Relaxed structures: Pm-3n Mo3Ga(100) on Fm-3m NbN(100)

2 cells of Mo3Ga(100) on 5 of NbN(100), with [01-1] along [01-3]; the film is strained by −0.2% and −0.2% in the plane and +0.3% along its normal. The learned potential PET-MAD placed the film on the substrate, for up to three pairs of terminations. DFT then relaxed up to 6 Å on each side of the interface, with the rest of the substrate held and the rest of the film rigid, and the same atoms of each slab alone.

The interface (10 Ga, 30 Mo, 30 N and 30 Nb atoms), relaxed in r2SCAN+rVV10:
100
Lattice="3.1143 6.2286 0 -6.2286 3.1143 0 0 0 38.4" pbc="T T F"
N -6.221 3.116 7.079
N -3.106 3.116 7.079
N 0.008 3.116 7.079
N -3.106 6.23 7.079
N 0.008 6.23 7.079
Nb -1.551 1.558 7.354
Nb -4.666 4.672 7.354
Nb -1.551 4.672 7.354
Nb 1.563 4.672 7.354
Nb -1.551 7.786 7.354
Nb 0.001 0.001 9.276
Nb -3.113 3.116 9.276
Nb 0.001 3.116 9.276
Nb -3.114 6.23 9.276
Nb 0.001 6.23 9.276
N -1.556 1.559 9.464
N -4.67 4.673 9.464
N -1.556 4.673 9.464
N 1.558 4.673 9.464
N -1.556 7.788 9.464
N 0 0 11.63
Nb -1.557 1.557 11.63
N -3.114 3.114 11.63
N 0 3.114 11.63
Nb -4.671 4.671 11.63
Nb -1.557 4.671 11.63
Nb 1.557 4.671 11.63
N -3.114 6.229 11.63
N 0 6.229 11.63
Nb -1.557 7.786 11.63
N -1.551 1.343 13.73
N 1.34 4.621 13.734
N -1.609 4.808 13.715
N -1.424 7.818 13.749
Nb -2.927 3.072 13.815
N -4.685 4.636 13.759
Nb -3.161 9.119 13.819
Nb -0.188 3.069 13.882
Nb -3.149 6.374 13.871
Nb -0.061 6.212 14.1
Nb -1.589 1.612 15.928
Nb 1.606 4.72 15.942
Nb -4.672 4.764 15.898
Nb -1.509 4.664 15.952
Nb -1.558 7.721 15.953
N -3.155 3.148 16.093
N -6.203 3.152 16.098
N 0.026 3.143 16.167
N -3.108 6.218 16.172
N 0.044 6.23 16.289
N -1.558 1.566 18.082
N -4.687 4.665 18.065
N -1.542 4.673 18.109
N -1.578 7.779 18.116
N 1.608 4.692 18.209
Nb 0.049 3.125 18.447
Nb -6.185 3.166 18.418
Nb -3.105 3.178 18.429
Nb -3.135 6.144 18.456
Nb -0.035 6.166 18.51
Mo -1.484 1.805 20.168
Mo -1.599 7.577 20.203
Mo 1.607 4.723 20.338
Ga -1.396 4.804 21.116
Mo -4.101 5.449 21.31
Ga -6.029 3.366 21.449
Mo -3.377 3.063 21.636
Mo 0.447 6.611 21.777
Mo -0.67 2.542 22.582
Mo -2.294 7.203 22.645
Ga 1.621 3.354 23.81
Mo -4.943 3.744 23.923
Mo -2.62 4.542 23.868
Mo 2.026 6.069 23.913
Ga -3.022 1.813 23.971
Mo -0.304 5.31 23.97
Mo -0.665 2.577 25.095
Mo -2.265 7.235 25.115
Ga 0.082 0.231 26.365
Mo -3.421 2.955 26.364
Mo 1.25 4.513 26.364
Ga -1.476 4.903 26.365
Mo -4.2 5.292 26.365
Mo 0.471 6.849 26.365
Mo -0.696 2.567 27.613
Mo -2.253 7.239 27.613
Ga -3.032 1.788 28.731
Ga 1.64 3.345 28.731
Mo -4.99 3.73 28.827
Mo -2.632 4.517 28.829
Mo -0.319 5.287 28.827
Mo 2.039 6.074 28.829
Mo -0.695 2.566 30.164
Mo -2.252 7.238 30.164
Mo -3.417 2.95 31.03
Mo 1.255 4.507 31.03
Mo -4.197 5.301 31.03
Mo 0.474 6.858 31.03
Ga 0.086 0.231 31.38
Ga -1.471 4.903 31.38

The strained slab of Pm-3n Mo3Ga(100) alone (10 Ga and 30 Mo atoms), relaxed in r2SCAN+rVV10:
40
Lattice="3.1143 6.2286 0 -6.2286 3.1143 0 0 0 25.6" pbc="T T F"
Mo -1.246 2.41 7.227
Mo -1.746 7.431 7.257
Ga 0.114 0.279 8.225
Ga -1.435 4.927 8.228
Mo -3.411 3.02 8.454
Mo 1.315 4.511 8.485
Mo -4.167 5.375 8.484
Mo 0.505 6.85 8.453
Mo -0.634 2.61 9.516
Mo -2.247 7.268 9.543
Mo -4.946 3.765 10.823
Mo -2.602 4.549 10.837
Mo -0.275 5.33 10.825
Mo 2.068 6.113 10.835
Ga -2.993 1.826 10.852
Ga 1.672 3.381 10.887
Mo -0.665 2.602 12.064
Mo -2.212 7.276 12.075
Ga 0.117 0.268 13.299
Mo -3.386 2.992 13.299
Mo 1.286 4.549 13.299
Ga -1.44 4.939 13.299
Mo -4.164 5.329 13.299
Mo 0.507 6.886 13.299
Mo -0.66 2.604 14.548
Mo -2.217 7.275 14.548
Ga -2.996 1.825 15.666
Ga 1.675 3.382 15.666
Mo -4.954 3.767 15.761
Mo -2.597 4.554 15.764
Mo -0.283 5.324 15.761
Mo 2.075 6.111 15.764
Mo -0.659 2.603 17.099
Mo -2.216 7.275 17.099
Mo -3.381 2.987 17.965
Mo 1.291 4.544 17.965
Mo -4.161 5.338 17.964
Mo 0.51 6.895 17.964
Ga 0.122 0.268 18.314
Ga -1.435 4.939 18.314

The interface (10 Ga, 30 Mo, 30 N and 30 Nb atoms), relaxed in r2SCAN+rVV10:
100
Lattice="3.1143 6.2286 0 -6.2286 3.1143 0 0 0 38.4" pbc="T T F"
N -6.221 3.116 6.956
N -3.106 3.116 6.956
N 0.008 3.116 6.956
N -3.106 6.23 6.956
N 0.008 6.23 6.956
Nb -1.551 1.558 7.231
Nb -4.666 4.672 7.231
Nb -1.551 4.672 7.231
Nb 1.563 4.672 7.231
Nb -1.551 7.786 7.231
Nb 0.001 0.001 9.154
Nb -3.113 3.116 9.154
Nb 0.001 3.116 9.154
Nb -3.114 6.23 9.154
Nb 0.001 6.23 9.154
N -1.556 1.559 9.342
N -4.67 4.673 9.342
N -1.556 4.673 9.342
N 1.558 4.673 9.342
N -1.556 7.788 9.342
N 0 0 11.507
Nb -1.557 1.557 11.507
N -3.114 3.114 11.507
N 0 3.114 11.507
Nb -4.671 4.671 11.507
Nb -1.557 4.671 11.507
Nb 1.557 4.671 11.507
N -3.114 6.229 11.507
N 0 6.229 11.507
Nb -1.557 7.786 11.507
Nb -3.123 3.308 13.645
N 1.666 4.524 13.612
N -1.391 4.756 13.623
N -1.569 1.736 13.666
N -4.837 4.639 13.663
Nb -3.105 6.035 13.734
Nb 0.216 6.241 13.68
N -1.544 7.787 13.74
Nb 0.023 3.183 13.83
Nb 2.961 6.228 13.772
Nb -1.49 1.444 15.813
Nb -1.642 4.63 15.792
Nb 1.545 4.723 15.815
N -3.097 3.019 15.868
Nb -4.613 4.675 15.859
N -0.051 6.222 15.939
N -6.172 3.098 15.992
N -0.008 3.114 15.999
N -3.114 6.278 15.989
Nb -1.591 7.809 16.038
N 1.615 4.699 17.927
N -4.753 4.612 17.998
N -1.586 4.71 17.971
N -1.543 1.501 18.14
Nb -3.101 3.179 18.069
Nb -0.063 3.125 18.211
Nb 0.002 6.156 18.181
N -1.586 7.811 18.25
Nb -3.224 6.201 18.387
Nb -3.123 9.322 18.843
Mo -1.749 1.914 20.332
Mo -1.113 7.52 20.372
Ga -3.691 3.987 20.607
Ga 0.902 5.473 20.637
Mo 0.561 2.78 20.719
Mo -3.379 6.681 20.859
Mo -6.074 3.184 21.59
Mo -1.386 4.717 21.646
Ga -0.653 2.383 23.016
Mo -3.335 2.784 22.988
Mo -4.118 5.106 23.041
Mo 0.559 6.688 22.986
Mo 1.326 4.344 23.056
Ga -2.111 7.093 23.066
Mo -6.069 3.181 24.183
Mo -1.391 4.733 24.154
Mo -1.784 2.012 25.456
Mo 0.552 2.79 25.456
Ga -3.729 3.958 25.456
Ga 0.943 5.515 25.456
Mo -3.341 6.683 25.456
Mo -1.005 7.461 25.456
Mo -6.065 3.181 26.66
Mo -1.394 4.738 26.66
Ga -0.612 2.401 27.889
Mo -3.34 2.796 27.934
Mo 1.331 4.353 27.934
Mo -4.115 5.12 27.927
Mo 0.556 6.677 27.927
Ga -2.169 7.073 27.889
Mo -6.064 3.181 29.18
Mo -1.392 4.738 29.18
Mo -1.768 2.024 30.315
Mo 0.536 2.794 30.314
Mo -3.325 6.696 30.315
Mo -1.021 7.466 30.314
Ga -3.727 3.96 30.461
Ga 0.944 5.517 30.461
Mo -6.027 3.087 31.478
Mo -1.355 4.644 31.478

The strained slab of Pm-3n Mo3Ga(100) alone (10 Ga and 30 Mo atoms), relaxed in r2SCAN+rVV10:
40
Lattice="3.1143 6.2286 0 -6.2286 3.1143 0 0 0 25.6" pbc="T T F"
Ga -3.767 4.011 7.306
Ga 0.904 5.568 7.307
Mo -1.85 2.057 7.569
Mo 0.543 2.849 7.568
Mo -3.407 6.728 7.569
Mo -1.014 7.521 7.567
Mo -6.103 3.232 8.455
Mo -1.432 4.789 8.455
Mo -3.382 2.861 9.847
Mo 1.289 4.418 9.847
Mo -4.15 5.162 9.847
Mo 0.522 6.719 9.848
Ga -0.652 2.454 9.9
Ga -2.209 7.125 9.9
Mo -6.102 3.231 11.021
Mo -1.43 4.788 11.021
Mo -1.821 2.066 12.299
Mo 0.514 2.845 12.299
Ga -3.766 4.013 12.299
Ga 0.905 5.57 12.299
Mo -3.378 6.738 12.299
Mo -1.043 7.516 12.299
Mo -6.103 3.236 13.504
Mo -1.431 4.793 13.504
Ga -0.65 2.456 14.732
Ga -2.207 7.127 14.732
Mo -3.378 2.851 14.777
Mo 1.293 4.408 14.777
Mo -4.153 5.175 14.77
Mo 0.518 6.732 14.77
Mo -6.101 3.235 16.024
Mo -1.43 4.792 16.024
Mo -1.806 2.079 17.158
Mo 0.498 2.849 17.157
Mo -3.363 6.75 17.158
Mo -1.059 7.52 17.157
Ga -3.765 4.015 17.305
Ga 0.907 5.572 17.305
Mo -6.064 3.142 18.321
Mo -1.393 4.699 18.321
